Relaxed surfaces of GeZn2S4 (I-4)

Miller indices refer to the conventional cell with roughly a = 5.3 Å, c = 10.4 Å. A slab's termination, or an adsorbate's site, needn't be the most stable one. Unless it was free, the lattice is the bulk crystal's, which may come from another functional.

A (112) slab (4 Ge, 16 S and 8 Zn atoms), relaxed in r2SCAN+rVV10 with the first 10 atoms held:
28
Lattice="6.4266 0 0 0 7.3331 0 0 0 26.0591" pbc="T T F"
Ge 2.243 0 10.843
Zn 5.456 1.833 10.843
Zn 2.243 3.667 10.843
S 5.521 5.43 12.993
S 2.353 0.105 13.067
S 5.401 1.903 13.164
S 2.273 3.562 13.181
Zn 0.151 0 13.854
Ge 0.151 3.667 13.854
Zn 3.364 5.5 13.854
S 3.39 1.991 6.815
S 0.048 3.642 6.93
S 3.362 5.489 6.955
Ge 4.471 3.64 7.775
Zn 3.863 0.17 7.946
Zn 1.386 5.031 7.968
S 1.185 1.746 9.938
S 4.44 3.752 10.037
S 1.043 5.572 10.159
S 4.362 7.216 10.168
S 0.363 3.733 16.086
S 3.292 5.633 16.107
S 0.288 7.239 16.168
Zn 1.503 1.786 16.54
Zn 4.695 4.064 17.222
Ge 4.655 7.072 17.16
S 3.63 1.819 17.342
S 5.034 5.744 18.85

A (001) slab (6 Ge, 24 S and 12 Zn atoms), relaxed in r2SCAN+rVV10 with the first 16 atoms held:
42
Lattice="7.3331 0 0 0 7.3331 0 0 0 29.774" pbc="T T F"
Zn 5.5 1.833 12.248
Zn 1.833 5.5 12.248
S 0.105 1.763 13.528
S 3.562 1.903 13.528
S 3.771 5.43 13.528
S 7.229 5.57 13.528
Ge 0 0 14.887
Zn 3.667 0 14.887
Zn 0 3.667 14.887
Ge 3.667 3.667 14.887
S 5.57 0.105 16.246
S 5.43 3.562 16.246
S 1.903 3.771 16.246
S 1.763 7.229 16.246
Zn 1.833 1.833 17.526
Zn 5.5 5.5 17.526
Zn 5.5 5.5 7.991
S 3.653 1.742 8.177
S 0.014 1.925 8.177
S 0.263 5.43 8.275
S 3.403 5.569 8.275
Ge 3.608 0.141 9.61
Zn 0.014 0.157 9.62
Ge 0.059 3.526 9.61
Zn 3.652 3.509 9.62
S 5.596 3.779 10.941
S 5.404 7.22 10.941
S 1.881 0.123 11.016
S 1.786 3.544 11.016
S 3.779 1.737 18.832
S 7.22 1.929 18.832
S 0.123 5.452 18.758
S 3.544 5.547 18.758
Ge 0.14 3.725 20.164
Zn 3.509 3.681 20.154
Zn 0.158 7.319 20.154
Ge 3.526 7.274 20.164
S 5.569 3.93 21.499
S 5.431 7.07 21.499
S 1.742 3.681 21.597
S 1.925 7.319 21.597
Zn 5.5 1.833 21.784

A (112) slab (6 Ge, 24 S and 12 Zn atoms), relaxed in r2SCAN+rVV10 with the first 16 atoms held:
42
Lattice="6.4266 0 0 0 7.3331 0 0 0 32.0816" pbc="T T F"
S 5.521 5.43 12.993
S 2.353 0.105 13.067
S 5.401 1.903 13.164
S 2.273 3.562 13.181
Zn 0.151 0 13.854
Ge 0.151 3.667 13.854
Zn 3.364 5.5 13.854
S 3.429 1.763 16.004
S 0.261 3.771 16.078
S 3.309 5.57 16.176
S 0.182 7.229 16.193
Ge 4.486 0 16.865
Zn 1.272 1.833 16.865
Zn 4.486 3.667 16.865
S 1.337 5.43 19.015
S 4.596 0.105 19.089
S 3.397 1.999 6.82
S 0.065 3.639 6.928
S 3.377 5.501 6.95
Ge 4.485 3.65 7.764
Zn 3.87 0.178 7.956
Zn 1.402 5.031 7.965
S 1.193 1.734 9.937
S 4.459 3.78 10.029
S 1.062 5.552 10.159
S 4.363 7.238 10.178
Zn 5.462 1.87 10.83
Zn 2.277 3.629 10.834
Ge 2.239 7.324 10.855
S 1.183 1.914 19.215
S 4.505 3.535 19.2
Zn 5.596 5.486 19.825
Zn 2.376 0.01 19.871
Ge 2.386 3.67 19.894
S 2.609 3.738 22.121
S 5.539 5.628 22.092
S 2.529 7.234 22.184
Zn 3.738 1.783 22.557
Zn 0.497 4.064 23.234
Ge 0.462 7.067 23.161
S 5.87 1.816 23.34
S 0.827 5.745 24.858
